Relaxed surfaces of AgLaBi10Ta4O28 (P1)

Miller indices refer to the conventional cell with roughly a = 8.0 Å, b = 10.8 Å, c = 7.6 Å, alpha = 90.1°, beta = 89.9°, gamma = 90.2°. A slab's termination, or an adsorbate's site, needn't be the most stable one. Unless it was free, the lattice is the bulk crystal's, which may come from another functional.

A (001) slab (2 Ag, 20 Bi, 2 La, 56 O and 8 Ta atoms), relaxed in r2SCAN with the first 39 atoms held:
88
Lattice="7.8896 0 0 -0.0191 10.8375 0 0 0 29.5034" pbc="T T F"
Bi 6.046 2.638 11.91
O 0.066 4.732 11.852
Bi 5.958 8.139 11.917
O 3.97 10.134 11.854
Bi 1.926 2.618 12.012
Bi 2.181 8.142 11.962
O 0.134 9.447 12.117
O 0.033 1.287 12.153
O 4.016 3.764 12.179
O 5.374 1.254 13.426
O 1.497 6.621 13.417
O 6.475 6.604 13.42
O 2.595 1.212 13.477
Ta 0.108 5.332 13.745
Bi 4.39 5.184 13.792
Ag 0.038 10.745 13.786
Ta 4.013 10.712 13.769
O 2.673 9.218 14.027
O 1.279 3.798 14.077
O 6.332 4.066 14.063
O 5.383 9.333 14.104
O 3.959 3.746 15.428
O 0.059 9.349 15.4
O 0.007 1.208 15.493
Bi 2.111 2.492 15.608
Bi 5.881 2.462 15.618
O 0.093 5.838 15.631
Bi 1.943 7.941 15.594
O 3.977 0.393 15.666
Bi 6.071 8.026 15.666
O 3.969 6.873 15.941
O 6.672 3.879 17.139
O 1.647 4.01 17.175
O 2.429 9.403 17.203
O 5.506 9.455 17.229
Ta 0.079 5.236 17.54
Bi 3.63 5.414 17.574
La 0.232 10.668 17.563
Ta 3.965 10.688 17.567
O 4.008 0.596 8.144
O 0.043 6.018 8.11
Bi 1.815 7.673 8.243
Bi 2.236 2.288 8.303
Bi 5.856 2.266 8.276
Bi 6.126 7.608 8.301
O 0.111 1.508 8.525
O 3.966 6.684 8.472
O 4.073 3.474 8.696
O 0.026 8.803 8.658
O 6.649 3.865 9.546
O 2.527 9.373 9.548
O 1.618 4.051 9.559
O 5.412 9.326 9.578
Ta 3.989 10.578 9.836
Ta 0.043 5.196 9.855
Bi 3.686 5.254 9.986
La 0.103 10.681 10.047
O 1.629 6.627 10.147
O 2.472 1.219 10.214
O 5.572 1.199 10.193
O 6.509 6.661 10.224
O 4.061 7.004 11.945
O 2.491 1.053 18.006
O 5.331 1.22 17.991
O 1.724 6.426 17.977
O 6.793 6.675 18.013
O 0.082 4.53 19.435
O 3.951 9.969 19.456
O 0.084 1.202 19.61
Bi 5.982 2.626 19.586
Bi 5.901 7.904 19.589
O 0.079 9.191 19.624
O 3.986 6.557 19.657
Bi 2.029 7.931 19.946
Bi 2.02 2.45 19.97
O 4.035 3.728 19.955
Ag 6.98 10.655 20.684
O 6.316 6.4 21.036
O 5.533 1.108 21.12
Ta 0.046 5.002 21.226
Ta 3.994 10.417 21.248
O 2.829 1.054 21.311
O 1.15 6.549 21.259
Bi 4.488 5.235 21.442
O 5.706 9.463 21.64
O 1.28 3.726 21.732
O 6.303 4.024 21.722
O 2.936 9.005 21.77

A (001) slab (2 Ag, 20 Bi, 2 La, 56 O and 8 Ta atoms), relaxed in r2SCAN with the first 39 atoms held:
88
Lattice="7.8896 0 0 -0.0191 10.8375 0 0 0 29.5611" pbc="T T F"
Ta 0.079 5.236 11.943
Bi 3.63 5.414 11.977
La 0.232 10.668 11.967
Ta 3.965 10.688 11.97
O 2.421 1.07 12.327
O 5.324 1.249 12.295
O 1.745 6.451 12.286
O 6.889 6.797 12.339
O 4.082 6.824 13.707
O 0.07 4.662 13.835
O 3.974 10.064 13.837
Bi 6.05 2.568 13.893
Bi 2.185 8.071 13.945
Bi 5.961 8.069 13.9
Bi 1.93 2.548 13.994
O 0.036 1.217 14.136
O 0.138 9.377 14.1
O 4.019 3.694 14.162
O 5.378 1.184 15.409
O 6.479 6.534 15.402
O 1.501 6.55 15.4
O 2.599 1.142 15.459
Ta 0.112 5.262 15.728
Bi 4.394 5.114 15.774
Ta 4.017 10.642 15.752
Ag 0.042 10.675 15.769
O 6.335 3.996 16.046
O 2.677 9.148 16.009
O 1.283 3.728 16.06
O 5.387 9.263 16.087
O 3.963 3.676 17.411
O 0.062 9.279 17.382
O 0.01 1.138 17.476
O 3.98 0.323 17.648
Bi 2.115 2.422 17.591
Bi 5.885 2.392 17.601
O 0.096 5.768 17.614
Bi 1.947 7.871 17.577
Bi 6.075 7.956 17.648
O 2.924 1.424 7.712
O 1.226 6.751 7.737
O 5.718 1.062 7.936
O 6.214 6.58 7.993
Bi 4.411 5.321 8.165
Ta 3.999 0.072 8.278
Ta -0.009 5.519 8.303
O 2.859 9.377 8.256
O 1.065 3.958 8.367
O 6.237 4.131 8.375
O 5.541 9.405 8.392
Ag 6.973 10.703 8.875
Bi 1.966 8.059 9.61
Bi 2.016 2.593 9.654
O 3.94 3.861 9.732
Bi 5.834 2.648 9.891
O 0.074 9.274 9.914
O 0.067 1.287 10.003
O 3.998 6.62 9.966
Bi 6.022 7.925 9.995
O 3.94 0.535 10.068
O 0.076 6.043 10.075
O 1.615 4.049 11.469
O 6.6 4.008 11.483
O 2.5 9.406 11.507
O 5.473 9.469 11.579
O 4.023 7.026 17.667
O 1.563 3.846 19.31
O 6.462 3.901 19.275
O 2.463 9.278 19.331
O 5.614 9.372 19.384
La 0.143 10.679 19.478
Ta 0.05 5.317 19.629
Bi 3.738 5.397 19.571
Ta 3.973 10.774 19.679
O 5.351 1.26 19.91
O 2.503 1.116 19.963
O 1.659 6.44 19.96
O 6.692 6.681 19.987
O 7.874 1.724 20.848
O 4.108 7.029 20.941
O 3.916 3.823 21.037
O 0.143 9.022 21.059
Bi 6.099 2.933 21.201
Bi 1.81 2.858 21.254
Bi 2.242 8.245 21.263
Bi 5.902 8.276 21.27
O 0.059 4.511 21.372
O 3.977 9.933 21.381

A (011) slab (2 Ag, 20 Bi, 2 La, 56 O and 8 Ta atoms), relaxed in r2SCAN with the first 36 atoms held:
88
Lattice="7.8896 0 0 -0.023 13.2824 0 0 0 27.3587" pbc="T T F"
O 4.078 2.458 11.399
O 1.256 11.855 11.565
O 6.309 12.083 11.705
Bi 2.088 9.91 12.076
Bi 5.858 9.879 12.067
Bi 4.367 13.156 12.121
Ta 0.108 0.022 12.167
La 0.228 6.608 12.163
Ta 3.961 6.622 12.177
Bi 2.181 3.347 12.306
Bi 5.958 3.37 12.268
O 1.497 1.267 12.633
O 6.475 1.252 12.625
O 3.936 11.042 12.644
O 0.134 4.33 13.178
O 2.398 7.42 13.167
O 5.301 7.585 13.242
O 3.97 5.044 13.354
O 0.07 12.644 14.004
O 6.649 10.174 14.124
O 1.624 10.261 14.229
O 2.673 3.052 14.615
O 5.383 3.103 14.745
O 0.013 6.508 14.736
O 3.969 0.034 14.85
Bi 1.943 1.11 15.174
Ta 0.056 11.06 15.229
Bi 6.071 1.138 15.281
Ag 0.038 4.444 15.29
Ta 4.013 4.426 15.256
Bi 6.027 7.757 15.307
Bi 1.907 7.682 15.379
Bi 3.607 11.187 15.358
O 0.059 2.376 15.817
O 2.576 5.692 15.78
O 5.355 5.755 15.762
O 7.607 3.721 7.885
O 1.496 1.356 8
O 3.119 7.322 8.198
O 6.401 1.083 8.386
Bi 5.522 12.329 8.519
O 3.993 10.534 8.691
Ta 0.05 2.149 8.849
O 4.052 4.327 8.813
Bi 2.038 5.609 8.936
O 5.758 8.351 8.902
O 7.311 11.013 9.041
Bi 6.089 5.079 9.051
Ta 3.958 8.72 9.119
Bi 3.485 2.238 9.216
Ag 7.727 8.913 9.254
Bi 1.348 11.966 9.325
O 1.719 9.636 9.524
O 0.305 6.93 9.616
O 1.644 3.034 10.023
O 4.135 13.032 9.962
O 0.254 0.506 10.279
O 6.792 3.419 10.27
O 2.48 5.82 11.04
O 3.864 8.279 10.964
O 5.445 5.847 11.16
O -0.015 8.872 11.954
O 3.968 8.578 16.216
O 1.68 11.866 16.271
O 0.125 9.388 16.374
O 6.737 11.904 16.439
O 4.019 3.97 17.147
O 2.627 1.277 17.256
O 7.79 4.614 17.295
O 5.542 1.231 17.364
O 4.103 11.322 17.514
O 6.235 7.742 17.814
Bi 5.698 5.329 18.095
Bi 2.137 5.403 18.143
Ta 0.027 9.05 18.22
La 7.854 2.346 18.306
O 1.052 7.466 18.343
Bi 4.402 8.788 18.324
Bi 5.926 12.337 18.396
Bi 2.093 12.404 18.414
Ta 3.943 2.188 18.542
O 0.155 0.109 18.575
O 3.895 6.536 18.624
O 1.265 10.304 18.788
O 6.368 10.036 18.887
O 2.365 3.185 19.126
O 5.58 3.188 19.111
O 3.966 0.739 19.615

A (01-1) slab (2 Ag, 20 Bi, 2 La, 56 O and 8 Ta atoms), relaxed in r2SCAN with the first 37 atoms held:
88
Lattice="7.8896 0 0 -0.0152 13.1677 0 0 0 27.4937" pbc="T T F"
O 3.959 8.427 11.311
O 0.153 2.321 11.561
O 6.889 12.364 11.606
O 1.745 12.051 11.762
Bi 3.63 11.026 12.106
Bi 5.977 1.136 12.151
Bi 2.2 1.164 12.186
Ag 0.057 4.343 12.178
Ta 4.032 4.306 12.183
Bi 2.111 7.505 12.18
Bi 5.881 7.486 12.206
Ta 0.079 10.861 12.181
O 6.672 9.52 12.634
O 1.647 9.648 12.588
O 4.097 0.007 12.709
O 0.007 6.388 12.826
O 2.692 3.232 13.254
O 5.402 3.371 13.251
O 3.977 5.822 13.435
O 0.07 11.48 14.058
O 6.495 0.745 14.262
O 1.516 0.757 14.25
O 0.078 4.129 14.301
O 5.324 7.803 14.763
O 2.421 7.675 14.893
O 4.019 10.877 14.882
Bi 1.962 3.091 15.27
Bi 6.09 3.201 15.281
La 0.251 6.454 15.311
Ta 3.984 6.472 15.303
Bi 6.05 9.801 15.311
Ta 0.112 13.061 15.261
Bi 1.93 9.843 15.405
Bi 4.394 12.966 15.384
O 2.448 5.212 15.745
O 5.525 5.269 15.736
O 3.989 2.417 16.169
O 0.083 7.182 7.816
O 1.533 9.699 8.12
O 6.435 9.754 8.23
O 2.567 3.172 8.291
O 7.756 -0.001 8.688
O 4.776 0.553 8.662
O 5.533 3.229 8.813
O 4.029 6.486 8.831
Ta 0.071 8.694 8.809
Ta 3.911 2.155 9.141
Bi 6.017 5.351 9.104
Bi 1.937 5.756 9.116
Bi 1.787 11.652 9.116
La 0.433 2.244 9.152
Bi 4.44 8.622 9.17
Bi 6.119 11.973 9.204
O 2.324 1.062 9.783
O 3.725 10.985 9.976
O 0.097 4.608 10.096
O 1.34 7.64 10.14
O 6.354 7.86 10.057
O 0.219 10.472 10.238
O 4.049 2.654 11.004
O 2.652 5.178 11.1
O 5.435 5.191 11.143
O 0.113 8.72 16.155
O 6.313 12.289 16.302
O 0.104 1.498 16.504
O 1.227 12.054 16.468
O 3.876 7.125 17.166
O 5.318 9.722 17.298
O 2.573 9.662 17.467
O 3.765 12.859 17.558
O 7.475 6.412 17.712
O 1.925 3.129 17.924
Ag 7.387 8.429 18.108
Bi 3.64 1.923 18.303
Ta 0.282 1.884 18.36
Bi 2.744 5.74 18.385
Bi 2.029 11.575 18.483
Bi 5.973 11.696 18.474
O 7.726 10.411 18.586
Ta 4.092 8.778 18.65
O 7.201 3.467 18.758
O 4.518 4.739 18.82
O 6.995 0.545 18.901
O 1.795 0.883 19.066
Bi 6.417 5.452 19.325
O 5.794 7.957 19.326
O 3.053 7.508 19.605
O 3.941 10.336 19.613
